Relaxed structures: amorphous SiO2/HfO2 with an oxide layer of 50% Tb and 50% Tl

Each slab has the added oxide between SiO2 below and HfO2 above. Learned potentials melted, quenched and relaxed it. DFT then relaxed only its middle, for up to 12 steps.

A slab (Hf24O104Si24Tb4Tl4), relaxed in r2SCAN:
160
Lattice="10.5 0 0 0 10.5 0 0 0 29" pbc="T T F"
O 6.931 1.698 5.009
O 6.355 4.455 5.238
O 7.755 9.486 5.233
O 8.863 3.273 5.358
O 6.727 7.056 5.508
O 9.401 7.14 5.596
Si 7.271 3.165 5.653
Si 6.895 0.259 5.81
O 0.881 2.665 5.846
O 5.298 10.439 5.813
O 4.234 6.1 5.923
Si 8.002 7.991 5.895
Si 5.842 5.8 6.054
O 1.516 6.285 6.061
O 3.029 1.208 6.431
Si 10.006 3.238 6.495
O 3.01 3.944 6.453
Si 2.876 5.554 6.647
Si 10.464 6.344 6.602
Si 2.219 2.569 6.765
O 10.113 4.796 6.941
Si 4.367 0.51 7.016
O 7.133 3.147 7.266
O 7.339 0.576 7.369
O 8.03 8.326 7.479
O 6.109 5.636 7.641
O 9.803 2.257 7.813
O 5.075 1.674 7.919
O 10.271 7.116 8.026
O 4.183 9.731 7.978
Si 6.678 1.872 8.136
O 2.779 5.827 8.246
O 1.797 2.549 8.345
Si 8.895 7.682 8.684
Si 0.361 2.644 9.047
Si 6.27 6.414 9.041
O 5.299 7.712 9.156
O 7.864 6.623 9.333
Si 4.595 9.146 9.461
O 0.665 4.18 9.573
Si 2.038 5.163 9.625
O 6.985 2.145 9.653
O 9.316 8.786 9.781
O 5.822 5.33 10.102
O 0.045 1.554 10.192
O 3.214 9.175 10.356
O 5.674 9.929 10.426
O 3.271 4.492 10.46
O 1.366 6.29 10.587
Si 6.792 2.602 11.181
Si 4.733 4.825 11.158
Si 9.087 8.693 11.385
O 8.159 3.411 11.482
O 5.416 3.374 11.555
Si 0.091 0.92 11.683
O 7.651 8.273 11.837
Si 2.912 9.849 11.82
O 1.538 0.224 11.919
Si 5.661 0.021 11.971
O 6.718 1.238 12.037
Si 0.509 6.247 11.964
O 10.154 7.611 11.99
O 9.544 10.185 12.025
O 4.078 0.434 12.151
O 10.168 4.877 12.316
O 4.648 5.836 12.382
O 10.228 2.175 12.674
Si 9.259 3.542 12.666
O 2.999 8.648 12.908
O 1.553 6.383 13.2
O 5.962 9.655 13.31
Tb 6.508 7.289 13.452
Tl 3.268 4.446 13.903
O 8.451 3.665 14.045
Si 2.226 7.674 13.991
O 8.482 7.517 14.596
O 1.091 8.623 14.604
O 6.126 5.401 14.668
Tb 9.51 9.295 14.76
O 6.018 1.714 15.043
O 3.175 6.924 15.057
Hf 6.714 3.584 15.257
O 5.789 8.12 15.331
Tl 9.762 5.741 15.427
Hf 5.931 10.203 15.35
Tl 2.161 0.26 15.818
O 7.726 9.984 16.083
Tb 4.918 6.404 16.255
O 5.051 4.113 16.611
O 7.911 3.982 16.744
O 10.401 9.479 16.809
O 4.534 9.998 16.861
Tl 0.891 3.784 17.592
Tb 8.037 8.78 17.949
O 5.968 7.459 18.14
O 9.536 2.064 18.279
O 2.991 2.562 18.316
O 9.787 7.324 18.27
O 6.173 2.163 18.374
O 2.678 8.121 18.449
Hf 4.684 3.643 18.467
Hf 0.639 8.917 18.516
Hf 7.971 3.309 18.575
Hf 4.597 9.064 18.59
O 4.037 5.516 18.974
O 6.487 9.851 19.124
O 1.307 0.202 19.216
O 6.403 4.579 19.354
O 9.419 9.758 19.402
O 9.058 4.626 19.502
O 1.186 5.399 19.553
O 4.155 0.046 19.843
Hf 9.904 1.111 19.921
Hf 2.675 1.485 19.936
Hf 6.136 6.434 19.921
Hf 2.641 6.638 19.919
Hf 6.053 1.058 20.012
Hf 9.863 6.288 19.963
O 7.904 7.297 20.32
O 7.942 1.996 20.401
O 4.519 7.68 20.449
O 0.942 2.392 20.52
O 4.515 2.522 20.47
O 0.922 7.809 20.459
O 2.706 1.2 22.108
O 6.208 1.201 22.107
O 9.704 1.194 22.105
O 2.7 6.449 22.105
O 9.709 6.444 22.103
O 6.206 6.451 22.102
O 2.706 3.725 22.296
O 6.205 3.727 22.293
O 9.706 3.72 22.299
O 2.706 8.975 22.297
O 6.205 8.977 22.294
O 9.707 8.972 22.296
Hf 0.956 2.607 22.588
Hf 4.455 2.61 22.588
Hf 7.954 2.607 22.589
Hf 0.955 7.855 22.589
Hf 4.454 7.861 22.586
Hf 7.955 7.859 22.584
Hf 2.705 5.193 23.687
Hf 6.206 5.194 23.684
Hf 9.706 5.192 23.688
Hf 2.706 10.442 23.689
Hf 6.207 10.443 23.688
Hf 9.706 10.441 23.688
O 0.954 1.232 24.059
O 4.456 1.235 24.059
O 7.956 1.234 24.063
O 0.957 4.042 24.114
O 4.456 4.044 24.114
O 7.953 4.045 24.114
O 0.953 6.483 24.064
O 4.454 6.485 24.055
O 7.955 6.486 24.055
O 0.956 9.291 24.115
O 4.457 9.293 24.115
O 7.955 9.293 24.111

A slab (Hf24O104Si24Tb4Tl4), relaxed in r2SCAN:
160
Lattice="10.5 0 0 0 10.5 0 0 0 29" pbc="T T F"
O 0.493 5.216 5.108
O 2.573 7.153 5.296
O 10.473 7.84 5.551
O 10.097 2.412 5.712
Si 1.056 6.641 5.734
O 5.292 7.533 5.816
O 3.752 9.564 5.848
O 7.954 8.522 5.961
Si 0.107 3.94 6.1
Si 3.743 7.962 6.148
O 7.368 5.939 6.176
O 5.491 1.182 6.315
Si 6.806 7.455 6.432
O 10.063 10.273 6.438
Si 9.496 8.738 6.503
O 2.925 1.389 6.587
Si 4.159 0.345 6.74
O 8.011 1.134 6.848
Si 9.605 1.288 6.82
O 1.523 3.655 6.804
O 6.892 3.44 6.968
O 9.396 4.462 7.038
Si 6.64 1.864 7.246
Si 7.82 4.749 7.201
O 1.114 6.364 7.326
Si 2.595 2.684 7.478
O 3.295 7.754 7.713
O 3.906 3.559 7.797
O 6.683 7.696 8.043
O 9.544 8.254 8.065
O 10.08 1.79 8.314
O 5.128 5.672 8.265
O 4.412 10.347 8.277
Si 2.109 6.927 8.458
O 7.615 5.301 8.72
O 6.284 1.548 8.811
O 2.072 2.208 8.914
Si 4.027 4.717 8.918
Si 6.416 6.373 8.928
O 2.734 5.647 9.203
Si 0.696 1.392 9.418
Si 10.35 8.753 9.398
Si 5.491 0.271 9.462
O 1.181 7.776 9.514
O 0.543 10.242 9.457
O 6.613 9.665 9.902
O 4.502 4.16 10.36
O 6.645 7.062 10.403
O 9.091 8.566 10.434
Si 7.456 8.515 10.687
O 4.617 0.623 10.763
O 0.342 1.96 10.875
O 2.084 3.876 11.268
O 10.042 4.522 11.472
Tl 3.844 7.629 11.511
Si 0.609 3.353 11.705
Si 3.61 3.955 11.752
Tl 7.276 3.819 11.97
Si 4.815 1.118 12.326
O 7.361 8.716 12.291
O 4.03 2.557 12.441
O 6.327 1.279 12.748
O 3.85 5.222 12.712
O 8.159 6.307 13.155
O 3.992 0.056 13.278
O 0.605 3.169 13.323
O 1.67 9.325 13.429
Tb 10.12 5.422 13.503
Si 8.137 7.872 13.459
O 9.825 8.125 13.588
O 9.897 0.282 13.947
O 3.922 7.986 13.948
Si 3.167 9.41 14.132
Si 0.215 9.434 14.167
O 8.741 3.991 14.47
Tb 4.424 5.915 14.698
O 6.092 4.533 14.767
Tl 6.668 0.208 14.878
Tb 10.044 2.179 14.941
O 7.609 8.28 14.911
Tl 3.634 2.3 15.492
Si 7.48 4.229 15.498
O 0.395 5.974 15.596
O 2.982 9.838 15.662
O 0.376 9.118 15.762
O 1.256 2.379 16.142
O 3.077 5.104 16.098
Tb 9.347 7.433 16.173
O 7.55 2.809 16.334
O 7.817 5.502 16.497
Hf 1.677 5.875 17.233
Hf 1.863 9.45 17.34
O 2.815 7.632 17.433
O 2.835 0.741 17.772
O 0.283 7.538 17.888
O 0.309 0.467 17.959
O 8.027 0.491 18
O 5.535 0.579 17.975
O 5.815 4.166 18.041
O 5.545 7.657 17.952
O 8.074 7.785 17.966
Hf 1.424 2.186 18.105
O 0.649 4.203 18.055
Hf 6.833 2.237 18.17
Hf 6.798 6.019 18.239
Hf 6.811 9.393 18.49
O 3.093 5.665 19.026
O 3.09 2.64 19.267
O 8.391 2.701 19.257
Hf 3.974 7.565 19.252
O 2.986 9.335 19.283
Hf 4.099 0.621 19.397
O 8.359 5.691 19.381
Hf 9.486 0.502 19.488
Hf 4.363 4.17 19.526
Hf 9.589 7.655 19.525
Hf 9.776 4.221 19.555
O 0.299 2.301 19.928
O 5.565 2.334 19.928
O 8.203 9.355 19.9
O 5.527 5.949 19.951
O 0.196 9.355 19.992
O 5.441 9.406 19.96
O 0.268 5.965 20.058
O 4.336 0.637 21.619
O 9.586 0.634 21.614
O 4.336 4.141 21.621
O 9.587 4.135 21.61
O 4.335 7.637 21.621
O 9.585 7.635 21.611
O 1.616 0.634 21.818
O 6.865 0.633 21.805
O 1.617 4.132 21.815
O 6.866 4.133 21.806
O 1.616 7.635 21.816
O 6.862 7.631 21.813
Hf 0.503 2.383 22.1
Hf 5.751 2.383 22.096
Hf 0.503 5.883 22.096
Hf 5.748 5.881 22.104
Hf 0.502 9.383 22.099
Hf 5.751 9.383 22.098
Hf 3.09 0.633 23.206
Hf 8.336 0.631 23.197
Hf 3.088 4.133 23.207
Hf 8.339 4.131 23.195
Hf 3.088 7.634 23.208
Hf 8.339 7.63 23.197
O 1.943 2.384 23.632
O 4.386 2.387 23.573
O 7.192 2.381 23.619
O 9.634 2.386 23.571
O 1.942 5.884 23.627
O 4.385 5.884 23.582
O 7.193 5.879 23.625
O 9.634 5.881 23.568
O 1.944 9.384 23.631
O 4.387 9.386 23.577
O 7.194 9.384 23.62
O 9.635 9.38 23.571

A slab (Hf24O104Si24Tb4Tl4), relaxed in r2SCAN:
160
Lattice="10.5 0 0 0 10.5 0 0 0 29" pbc="T T F"
O 1.396 0.926 5.139
O 4.021 1.155 5.181
O 2.792 8.955 5.186
O 6.609 2.054 5.334
O 0.823 3.657 5.444
Si 2.76 0.124 5.599
O 9.337 1.757 5.586
O 4.261 6.503 5.636
O 4.731 3.863 5.709
Si 0.438 2.083 5.829
Si 5.057 2.26 5.867
O 1.676 6.366 6.033
Si 2.963 7.455 6.016
O 9.622 5.495 6.245
Si 7.914 2.068 6.339
Si 0.707 5.04 6.383
Si 5.08 5.308 6.434
O 6.716 5.609 6.447
O 8.079 3.522 7.043
Si 8.201 5.135 7.016
O 2.84 0.066 7.218
O 0.707 1.94 7.411
O 7.493 1.018 7.53
O 5.08 1.998 7.48
O 3.342 8.028 7.494
O 5.368 9.921 7.793
O 1.086 4.467 7.895
O 4.499 5.243 7.963
Si 3.788 9.513 7.987
Si 6.01 0.874 8.209
O 8.447 5.785 8.473
Si 0.792 3.009 8.614
O 9.852 2.953 9.335
O 10.239 7.299 9.41
Si 4.763 5.216 9.522
O 3.776 9.298 9.611
O 5.605 1.055 9.741
O 2.266 7.23 9.69
Si 8.807 6.685 9.764
O 1.871 2.888 9.88
O 5.952 4.199 9.864
O 4.968 6.788 9.983
O 7.793 7.919 10.107
Si 3.663 7.804 10.239
O 0.832 9.457 10.348
Si 0.917 7.81 10.377
O 3.542 4.77 10.458
O 7.755 2.656 10.738
Si 9.335 2.467 10.785
O 0.852 5.071 10.772
Si 2.158 4.14 10.931
O 9.911 1.022 11.129
O 8.929 5.821 11.165
Si 5.744 0.709 11.315
Si 6.461 3.48 11.255
O 7.08 10.293 11.275
Si 7.762 8.841 11.471
Si 0.04 10.118 11.616
O 3.628 7.771 11.839
O 5.651 2.222 11.938
Si 10.148 5.016 11.87
O 0.877 7.435 11.938
O 9.798 3.433 11.994
O 9.254 9.176 11.989
O 4.658 10.373 12.203
O 6.462 4.663 12.329
O 2.353 4.114 12.582
Tb 5.426 6.628 12.648
O 7.016 8.007 12.616
O 1.003 10.179 12.908
O 0.123 5.266 13.415
Tb 2.151 8.35 13.38
Si 4.815 10.052 13.81
Si 1.637 4.823 13.915
O 4.446 8.44 14.07
O 6.274 10.494 14.341
O 2.171 6.299 14.556
Tl 6.854 4.004 14.714
O 5.432 5.998 14.721
O 3.769 0.341 14.765
Tl 8.167 8.852 14.79
Tl 1.349 1.111 15.005
O 1.804 3.816 15.138
Hf 4.5 7.256 15.885
Tb 5.536 0.792 16.272
O 2.687 8.324 16.279
O 10.172 7.776 16.479
O 5.76 8.575 16.537
O 5.006 2.897 16.56
Hf 1.319 6.812 16.606
Tl 9.509 3.108 17.002
Tb 2.875 3.608 17.135
O 3.826 5.849 17.29
O 7.223 1.659 17.578
O 1 5.142 17.691
O 7.685 4.593 17.911
O 2.424 1.601 18.035
O 0.764 10.164 17.971
O 7.9 9.602 18.06
O 4.495 10.469 18.104
Hf 6.167 3.31 18.243
Hf 2.687 9.388 18.196
Hf 9.756 8.832 18.284
O 1.337 7.669 18.537
Hf 5.895 8.81 18.565
O 4.225 3.652 18.893
O 4.016 7.955 18.941
O 6.356 6.964 18.989
O 9.556 1.937 19.201
O 9.377 7.144 19.281
Hf 4.365 5.872 19.388
Hf 7.84 0.787 19.454
Hf 7.89 5.746 19.544
Hf 0.858 1.125 19.583
Hf 0.682 5.948 19.569
Hf 3.936 1.6 19.721
O 6.078 2 19.765
O 9.634 4.735 20.046
O 6.098 4.755 20.029
O 2.548 5.327 20.009
O 9.621 10.01 20.026
O 2.545 10.215 20.026
O 6.303 9.932 20.108
O 2.299 2.37 20.359
O 0.811 0.762 21.685
O 4.321 0.762 21.687
O 7.81 0.762 21.688
O 0.815 6.013 21.684
O 4.319 6.01 21.686
O 7.813 6.012 21.686
O 0.815 3.482 21.874
O 4.317 3.481 21.876
O 7.819 3.482 21.878
O 0.811 8.733 21.888
O 4.314 8.732 21.885
O 7.809 8.731 21.887
Hf 2.567 4.596 22.163
Hf 6.067 4.598 22.163
Hf 9.566 4.596 22.164
Hf 2.562 9.844 22.169
Hf 6.062 9.849 22.174
Hf 9.559 9.845 22.171
Hf 0.813 2.009 23.268
Hf 4.315 2.01 23.27
Hf 7.815 2.01 23.271
Hf 0.811 7.255 23.274
Hf 4.313 7.256 23.274
Hf 7.809 7.256 23.275
O 2.563 0.71 23.641
O 9.56 0.711 23.644
O 2.562 5.957 23.64
O 6.064 5.959 23.645
O 9.563 5.959 23.642
O 6.063 0.714 23.65
O 2.564 3.152 23.687
O 6.065 3.156 23.689
O 9.567 3.154 23.694
O 2.562 8.399 23.697
O 6.06 8.403 23.703
O 9.559 8.4 23.698

A slab (Hf24O104Si24Tb4Tl4), relaxed in r2SCAN:
160
Lattice="10.5 0 0 0 10.5 0 0 0 29" pbc="T T F"
O 1.267 0.123 5.143
O 0.49 7.967 5.248
O 6.557 0.323 5.338
O 2.345 2.781 5.315
O 9.202 10.196 5.384
O 3.813 0.568 5.455
O 9.549 5.747 5.636
O 5.148 8.707 5.744
Si 0.176 9.542 5.715
Si 2.338 1.19 5.773
O 1.743 5.409 5.8
O 7.135 4.186 5.961
O 4.388 4.452 6.028
Si 0.481 6.482 6.033
Si 5.132 10.328 6
O 7.004 6.656 6.057
Si 2.765 4.144 6.17
Si 8.097 5.47 6.337
Si 7.849 10.387 6.268
Si 6.256 7.944 6.675
Si 5.749 4.013 6.852
O 7.51 8.94 6.939
O 0.181 9.492 7.33
O 1.971 1.234 7.356
O 5.652 2.505 7.406
O 7.8 0.941 7.53
O 5.297 0.058 7.626
O 0.517 6.892 7.607
O 2.685 3.723 7.741
O 8.501 5.274 7.912
O 5.387 7.601 8.006
Si 6.307 1.23 8.177
O 5.978 4.854 8.242
Si 0.326 8.301 8.398
Si 2.272 2.344 8.486
Si 7.377 5.104 9.073
O 9.392 8.24 9.194
O 1.305 8.977 9.426
O 3.263 1.48 9.502
O 1.286 3.007 9.625
Si 5.089 7.82 9.577
O 6.428 1.369 9.748
O 3.746 8.688 9.723
O 7.54 6.483 9.898
O 7.701 3.953 10.167
O 6.243 8.772 10.188
Tl 9.578 0.55 10.358
O 4.782 6.46 10.356
Si 8.824 7.33 10.421
Si 2.399 8.723 10.571
O 3.601 4.187 10.695
O 10.039 6.426 10.915
Si 2.103 3.606 10.966
Si 3.165 1.049 11.094
O 1.955 7.378 11.303
Si 6.214 1.191 11.35
O 2.413 10.132 11.401
Si 4.465 5.36 11.515
O 4.665 0.928 11.669
O 1.22 4.721 11.669
O 8.3 8.238 11.652
Si 6.8 8.898 11.719
O 2.307 2.222 11.842
Si 7.269 3.957 11.761
O 5.97 4.872 11.93
Si 0.831 6.306 11.904
O 7.165 10.493 11.854
O 6.805 2.452 12.114
O 8.528 4.292 12.722
O 3.665 5.774 12.805
O 5.769 8.408 12.791
O 0.648 6.58 13.432
Tl 10.418 0.467 13.734
Si 8.758 3.852 14.313
O 8.913 2.236 14.527
Tb 2.445 5.835 14.603
Tb 4.923 8.809 14.741
O 7.309 4.202 15.02
O 3.255 0.062 15.1
O 9.988 4.469 15.123
O 2.71 7.94 15.191
O 5.912 0.209 15.36
O 4.369 5.481 15.717
O 6.378 7.55 15.716
O 0.647 0.464 15.909
Tb 7.118 1.978 15.954
O 4.972 2.828 16.032
O 2.036 4.186 16.112
Hf 6.36 5.687 16.111
Tl 9.951 6.694 16.1
Hf 1.987 9.456 16.228
Hf 4.373 0.962 16.488
Tb 0.299 2.749 16.677
Hf 3.754 4.114 17.103
O 8.08 5.752 17.291
O 3.712 9.65 17.427
O 8.695 2.093 17.496
O 2.949 2.111 17.687
O 5.986 1.215 17.803
O 5.648 5.059 17.894
O 1.478 8.688 18.093
O 10.433 4.545 18.377
Tl 6.98 8.758 18.504
O 3.068 5.34 18.64
O 0.446 1.811 18.785
Hf 8.548 5.299 19.121
O 9.482 10.058 19.238
Hf 8.977 1.545 19.34
Hf 3.298 8.949 19.308
Hf 2.25 1.731 19.526
O 4.582 7.501 19.464
Hf 1.287 5.393 19.552
O 9.94 6.794 19.565
Hf 5.613 1.651 19.679
O 4.744 3.44 19.72
Hf 5.096 5.568 19.712
Hf 0.227 8.682 19.707
O 4.089 0.396 19.759
O 7.947 3.439 19.959
O 7.08 6.434 19.957
O 7.289 0.527 20.115
O 1.759 10.276 20.148
O 1.92 3.577 20.217
O 1.972 7.302 20.178
O 0.664 1.797 21.768
O 5.911 1.802 21.773
O 0.656 5.301 21.771
O 5.908 5.296 21.758
O 0.657 8.791 21.773
O 5.911 8.792 21.766
O 3.188 1.795 21.966
O 8.437 1.799 21.961
O 3.182 5.296 21.96
O 8.435 5.299 21.97
O 3.185 8.794 21.961
O 8.436 8.8 21.974
Hf 2.073 0.045 22.252
Hf 7.324 0.049 22.257
Hf 2.072 3.546 22.251
Hf 7.321 3.549 22.251
Hf 2.067 7.046 22.255
Hf 7.323 7.048 22.252
Hf 4.658 5.295 23.343
Hf 4.657 8.793 23.349
Hf 4.657 1.796 23.356
Hf 9.908 1.798 23.35
Hf 9.906 5.298 23.359
Hf 9.909 8.797 23.36
O 0.701 0.048 23.723
O 5.95 0.045 23.724
O 0.701 3.549 23.723
O 5.951 3.553 23.724
O 0.7 7.048 23.733
O 5.95 7.042 23.719
O 3.51 0.044 23.779
O 8.761 0.054 23.785
O 3.51 3.547 23.777
O 8.759 3.546 23.78
O 3.51 7.046 23.776
O 8.758 7.049 23.785

A slab (Hf24O104Si24Tb4Tl4), relaxed in r2SCAN:
160
Lattice="10.5 0 0 0 10.5 0 0 0 29" pbc="T T F"
O 7.506 3.908 5.057
O 5.923 6.235 5.247
O 10.264 2.8 5.334
Si 8.931 3.667 5.843
Si 6.281 4.722 5.818
O 4.933 3.802 5.89
O 3.517 6.931 5.876
O 5.306 8.948 5.889
O 1.143 0.468 5.964
O 2.437 2.69 5.971
Si 5.055 7.336 6.112
O 4.754 1.205 6.182
Si 0.943 2.064 6.25
O 9.44 5.187 6.153
O 1.452 8.335 6.371
Si 3.985 2.627 6.519
O 1.377 5.684 6.695
Si 4.836 10.209 6.847
Si 2.263 7.018 6.879
Si 1.723 9.815 6.949
O 8.547 2.899 7.226
O 6.855 5.044 7.307
O 3.308 9.922 7.274
Si 10.419 5.594 7.374
O 5.298 7.05 7.699
O 0.447 2.175 7.819
O 3.798 2.827 8.124
O 10.167 6.987 8.151
O 5.816 10.239 8.153
Si 6.586 6.3 8.292
Si 9.658 3 8.404
O 7.691 7.498 8.357
O 1.031 9.946 8.371
O 2.628 7.058 8.459
O 10.247 4.505 8.556
Si 9.089 7.538 9.257
O 3.035 0.708 9.516
Si 3.725 2.158 9.624
Si 5.853 0.241 9.682
Si 1.813 10.23 9.716
O 9.213 2.356 9.76
O 6.439 5.652 9.78
O 7.386 0.567 9.964
O 5.23 1.71 9.999
Si 2.529 7.255 10.093
O 9.594 8.857 10.104
O 2.157 8.813 10.396
O 0.667 0.451 10.535
O 8.742 6.566 10.505
O 5.265 9.553 10.586
Si 8.308 1.562 10.804
O 1.434 6.285 10.832
O 4.004 7.166 10.791
O 3.04 2.923 10.868
Si 7.268 6.201 11.076
Si 10.144 9.926 11.226
O 9.97 4.401 11.541
Si 5.024 8.239 11.506
O 9.017 0.461 11.739
O 6.459 7.463 11.664
O 7.798 2.706 11.814
Si 0.69 5.393 12.046
O 7.535 5.186 12.307
Si 2.444 2.874 12.424
Si 8.664 3.968 12.423
O 1.271 1.75 12.645
O 1.851 4.386 12.612
O 0.403 9.582 12.636
O 4.592 8.726 12.964
O 0.126 6.264 13.285
Si 0.799 0.452 13.547
O 3.469 2.569 13.617
Tl 8.01 9.444 13.751
O 9.03 3.758 13.954
O 10.009 0.84 14.386
Tl 5.757 2.664 14.498
O 2.002 0.084 14.568
Tl 2.014 6.799 14.762
Tb 3.832 9.409 14.815
Tl 5.717 6.474 14.941
Tb 9.179 5.777 15.123
O 7.807 7.561 15.645
O 7.746 0.171 15.845
Tb 9.082 2.12 15.797
Tb 2.604 2.222 15.789
O 4.106 3.945 15.964
O 4.195 0.669 16.063
O 0.566 5.788 16.063
O 7.836 4.238 16.173
O 0.554 3.131 16.433
O 5.266 8.74 16.513
Hf 7.389 9.101 16.918
O 2.408 8.747 17.544
O 9.853 0.789 17.597
O 9.566 8.551 17.573
O 2.237 0.765 17.742
Hf 4.204 4.705 17.742
O 2.565 5.969 17.695
O 5.885 5.981 17.672
Hf 0.835 4.687 17.753
Hf 4.138 10.078 17.832
O 9.336 5.566 17.94
O 6.083 0.15 18.043
Hf 7.45 4.621 18.037
Hf 0.661 9.735 18.026
O 2.694 3.439 18.181
O 5.611 3.463 18.548
O 7.978 2.767 18.58
O 7.477 8.221 18.882
Hf 9.418 7.196 19.167
Hf 2.465 7.271 19.221
Hf 6.182 1.647 19.284
Hf 9.486 1.69 19.313
Hf 2.196 1.939 19.349
O 0.443 3.083 19.266
O 4.286 8.455 19.273
Hf 5.846 7.173 19.369
O 0.689 8.355 19.503
O 4.15 0.927 19.618
O 0.776 5.877 19.647
O 0.707 0.484 19.806
O 7.609 5.829 19.799
O 4.168 5.854 19.769
O 7.811 0.606 19.909
O 2.454 1.776 21.437
O 5.954 1.78 21.437
O 9.455 1.775 21.439
O 2.453 7.023 21.421
O 5.95 7.027 21.421
O 9.456 7.024 21.425
O 2.454 4.494 21.622
O 5.955 4.498 21.624
O 9.457 4.494 21.62
O 2.453 9.749 21.629
O 9.453 9.748 21.628
O 5.955 9.752 21.632
Hf 0.704 0.363 21.92
Hf 4.204 0.363 21.919
Hf 7.705 0.364 21.922
Hf 0.706 5.611 21.903
Hf 4.204 5.61 21.903
Hf 7.707 5.61 21.901
Hf 2.454 3.026 23.02
Hf 5.955 3.028 23.019
Hf 9.456 3.028 23.019
Hf 2.453 8.269 23.01
Hf 5.953 8.27 23.01
Hf 9.453 8.272 23.012
O 0.707 1.729 23.396
O 4.205 1.728 23.395
O 7.705 1.731 23.396
O 0.704 4.173 23.438
O 4.203 4.171 23.436
O 7.707 4.173 23.434
O 0.707 6.974 23.38
O 4.202 6.973 23.378
O 7.702 6.976 23.374
O 0.702 9.416 23.442
O 4.202 9.414 23.44
O 7.704 9.416 23.444

A slab (Hf24O104Si24Tb4Tl4), relaxed in r2SCAN:
160
Lattice="10.5 0 0 0 10.5 0 0 0 29" pbc="T T F"
O 0.204 5.249 5.143
O 2.096 7.242 5.276
O 9.776 2.42 5.397
O 7.091 1.838 5.543
O 10 7.893 5.498
O 7.37 8.236 5.481
O 4.869 7.239 5.612
O 8.949 10.359 5.607
Si 0.604 6.722 5.763
Si 8.625 1.405 6.029
Si 10.411 3.842 5.979
O 4.255 3.054 6.148
Si 3.409 7.758 6.121
Si 8.78 8.806 6.079
O 3.461 9.398 6.145
Si 6.324 7.329 6.333
Si 5.748 2.313 6.431
O 7.015 5.874 6.523
O 1.421 3.504 6.562
O 9.135 4.276 6.892
O 5.224 0.851 6.952
O 2.651 1.291 7.139
Si 2.862 2.906 7.069
Si 3.783 0.12 7.176
O 6.499 3.457 7.302
Si 7.624 4.631 7.346
O 0.657 6.54 7.38
O 3.221 7.095 7.599
O 8.755 1.414 7.672
O 8.639 8.682 7.728
O 6.136 8.044 7.797
Si 1.826 6.92 8.422
O 3.176 3.6 8.528
O 3.758 9.966 8.637
Si 7.291 8.768 8.687
O 7.843 4.937 8.91
O 7.026 10.352 8.935
Si 8.046 1.128 9.109
O 1.62 8.302 9.213
O 1.758 5.603 9.39
Si 2.639 9.492 9.684
O 7.335 2.465 9.767
Si 2.375 4.137 9.816
O 1.682 0.25 9.924
O 9.171 0.658 10.152
O 1.377 2.897 10.205
O 7.51 8.139 10.16
Si 7.84 3.992 10.26
O 3.492 8.944 10.931
Si 1.655 1.477 10.972
O 9.261 3.938 10.967
O 3.262 4.526 11.109
Tl 10.162 6.454 11.054
O 6.803 4.705 11.364
Si 9.325 0.454 11.758
Si 7.6 8.527 11.775
O 2.906 1.501 11.943
O 0.39 1.045 11.987
O 9.056 9.345 12.012
O 2.304 6.866 12.095
Tl 5.887 1.428 12.218
Si 3.425 8.05 12.256
Si 2.508 5.238 12.384
O 6.447 9.437 12.363
O 7.733 7.012 12.473
O 1.06 4.646 12.573
O 4.754 7.181 12.602
O 8.507 1.445 12.702
Si 7.214 5.48 12.752
Tb 9.953 3.286 13.06
O 3.071 9.006 13.508
O 8.232 4.551 13.586
O 3.507 5.088 13.655
Tb 2.286 0.715 13.936
O 6.09 5.538 13.986
Si 4.622 6.237 13.953
O 0.684 2.067 14.59
Tl 5.796 9.454 14.874
O 0.646 7.051 14.978
O 1.138 9.733 15.016
O 4.167 7.137 15.185
Hf 2.254 8.146 15.31
O 3.847 0.924 15.409
O 10.066 4.337 15.433
Tb 7.554 4.099 15.742
Tl 9.482 9.755 15.719
O 5.644 3.14 16.062
Hf 0.403 2.721 16.385
Hf 0.021 6.041 16.48
O 8.667 2.295 16.671
O 8.451 6.091 16.685
Hf 4.24 2.117 16.86
O 2.407 3.21 16.873
O 2.036 6.233 17.12
O 2.623 8.881 17.121
O 0.547 1.041 17.536
O 5.859 0.922 17.893
O 0.369 4.332 17.887
O 6.863 4.691 17.992
O 0.095 7.656 17.995
Si 7.733 6.073 18.15
Hf 7.9 1.452 18.323
Hf 2.441 4.77 18.385
O 6.961 7.477 18.353
Hf 2.158 7.883 18.65
O 4.162 3.712 18.67
O 3.275 1.1 18.795
O 8.818 10.349 18.812
O 3.707 6.477 19.019
Hf 1.361 0.792 19.216
O 8.864 5.912 19.338
O 8.718 2.874 19.427
O 3.879 9.062 19.466
Hf 4.961 0.328 19.603
Hf 5.778 4.031 19.586
Hf 5.312 7.617 19.607
Tb 9.369 8.385 19.581
Hf 10.057 4.236 19.716
O 1.098 9.329 19.933
O 1.074 2.577 20.048
O 1.304 5.591 19.98
O 6.277 2.152 20.06
O 6.351 9.376 20.127
O 6.229 5.868 20.213
O 5.124 0.609 21.729
O 10.375 0.61 21.728
O 5.124 4.109 21.731
O 10.375 4.108 21.726
O 5.124 7.608 21.727
O 10.373 7.614 21.727
O 2.403 0.613 21.923
O 7.653 0.606 21.928
O 2.403 4.112 21.924
O 7.651 4.105 21.924
O 2.402 7.614 21.92
O 7.652 7.61 21.926
Hf 1.289 2.362 22.211
Hf 6.537 2.356 22.214
Hf 1.288 5.863 22.208
Hf 6.538 5.857 22.213
Hf 1.285 9.363 22.209
Hf 6.538 9.358 22.214
Hf 3.872 0.61 23.314
Hf 9.125 0.608 23.316
Hf 3.874 4.111 23.316
Hf 9.125 4.107 23.311
Hf 3.872 7.612 23.311
Hf 9.124 7.611 23.314
O 2.727 2.362 23.74
O 5.169 2.358 23.688
O 7.978 2.359 23.741
O 10.42 2.362 23.684
O 2.728 5.863 23.735
O 5.17 5.862 23.687
O 7.98 5.857 23.736
O 10.421 5.863 23.681
O 2.721 9.363 23.739
O 5.163 9.358 23.682
O 7.973 9.359 23.747
O 10.416 9.363 23.683
